Relaxed crystal structures

Lu2AlSi2 (Immm), relaxed in PBE:
{"group": "Immm", "cell": {"a": 4.012, "b": 5.664, "c": 8.417}, "sites": [["Lu", "4i", 0, 0, 0.2891], ["Al", "2b", 0, 0.5, 0.5], ["Si", "4g", 0, 0.2892, 0]]}

LuRu2Si2 (I4/mmm), relaxed in PBE:
{"group": "I4/mmm", "cell": {"a": 4.159, "c": 9.467}, "sites": [["Lu", "2a", 0, 0, 0], ["Ru", "4d", 0, 0.5, 0.25], ["Si", "4e", 0, 0, 0.3702]]}

LuCo2Si2 (I4/mmm), relaxed in PBE:
{"group": "I4/mmm", "cell": {"a": 3.831, "c": 9.681}, "sites": [["Lu", "2a", 0, 0, 0], ["Co", "4d", 0, 0.5, 0.25], ["Si", "4e", 0, 0, 0.3738]]}

Lu2Mo3Si4 (P21/c), relaxed in PBE:
{"group": "P2_1/c", "cell": {"a": 6.801, "b": 6.861, "c": 6.668, "beta": 108.89}, "sites": [["Lu", "4e", 0.309, 0.8294, 0.4388], ["Mo", "2a", 0, 0, 0], ["Mo", "4e", 0.2527, 0.1638, 0.7517], ["Si", "4e", 0.0021, 0.1314, 0.371], ["Si", "4e", 0.4119, 0.0422, 0.1353]]}

LuBeSi (P63/mmc), relaxed in PBE:
{"group": "P6_3/mmc", "cell": {"a": 3.813, "c": 7.779}, "sites": [["Lu", "2a", 0, 0, 0], ["Be", "2c", "1/3", "2/3", 0.25], ["Si", "2d", "1/3", "2/3", 0.75]]}

LuOsBeSi2 (I-4m2), relaxed in PBE:
{"group": "I-4m2", "cell": {"a": 3.859, "c": 10.263}, "sites": [["Lu", "2a", 0, 0, 0], ["Os", "2c", 0, 0.5, 0.25], ["Be", "2d", 0, 0.5, 0.75], ["Si", "4e", 0, 0, 0.3835]]}

LuIrBeSi2 (I-4m2), relaxed in PBE:
{"group": "I-4m2", "cell": {"a": 3.822, "c": 10.347}, "sites": [["Lu", "2a", 0, 0, 0], ["Ir", "2c", 0, 0.5, 0.25], ["Be", "2d", 0, 0.5, 0.75], ["Si", "4e", 0, 0, 0.3862]]}

Lu2VRe2Si4 (P21/c), relaxed in PBE:
{"group": "P2_1/c", "cell": {"a": 6.63, "b": 6.752, "c": 6.724, "beta": 109.29}, "sites": [["Lu", "4e", 0.3099, 0.829, 0.4409], ["V", "2a", 0, 0, 0], ["Re", "4e", 0.2505, 0.1472, 0.7486], ["Si", "4e", 0.0085, 0.14, 0.3721], ["Si", "4e", 0.4018, 0.0476, 0.1334]]}

Lu2TiRe2Si4 (P21/c), relaxed in PBE:
{"group": "P2_1/c", "cell": {"a": 6.681, "b": 6.812, "c": 6.773, "beta": 109.35}, "sites": [["Lu", "4e", 0.312, 0.8284, 0.4407], ["Ti", "2a", 0, 0, 0], ["Re", "4e", 0.2461, 0.1481, 0.7521], ["Si", "4e", 0.0076, 0.1371, 0.3757], ["Si", "4e", 0.408, 0.0475, 0.1369]]}

Lu2VW2Si4 (P21/c), relaxed in PBE:
{"group": "P2_1/c", "cell": {"a": 6.772, "b": 6.815, "c": 6.648, "beta": 109.06}, "sites": [["Lu", "4e", 0.3107, 0.8302, 0.439], ["V", "2a", 0, 0, 0], ["W", "4e", 0.2471, 0.1678, 0.7524], ["Si", "4e", -0.0028, 0.1304, 0.3693], ["Si", "4e", 0.411, 0.0388, 0.1349]]}

LuFe2Si2 (I4/mmm), relaxed in PBE:
{"group": "I4/mmm", "cell": {"a": 3.89, "c": 9.571}, "sites": [["Lu", "2a", 0, 0, 0], ["Fe", "4d", 0, 0.5, 0.25], ["Si", "4e", 0, 0, 0.3709]]}

Lu2TaW2Si4 (P21/c), relaxed in PBE:
{"group": "P2_1/c", "cell": {"a": 6.836, "b": 6.889, "c": 6.746, "beta": 109.36}, "sites": [["Lu", "4e", 0.3119, 0.8298, 0.4398], ["Ta", "2a", 0, 0, 0], ["W", "4e", 0.2475, 0.166, 0.754], ["Si", "4e", -0.0021, 0.1296, 0.3728], ["Si", "4e", 0.4162, 0.0404, 0.1385]]}
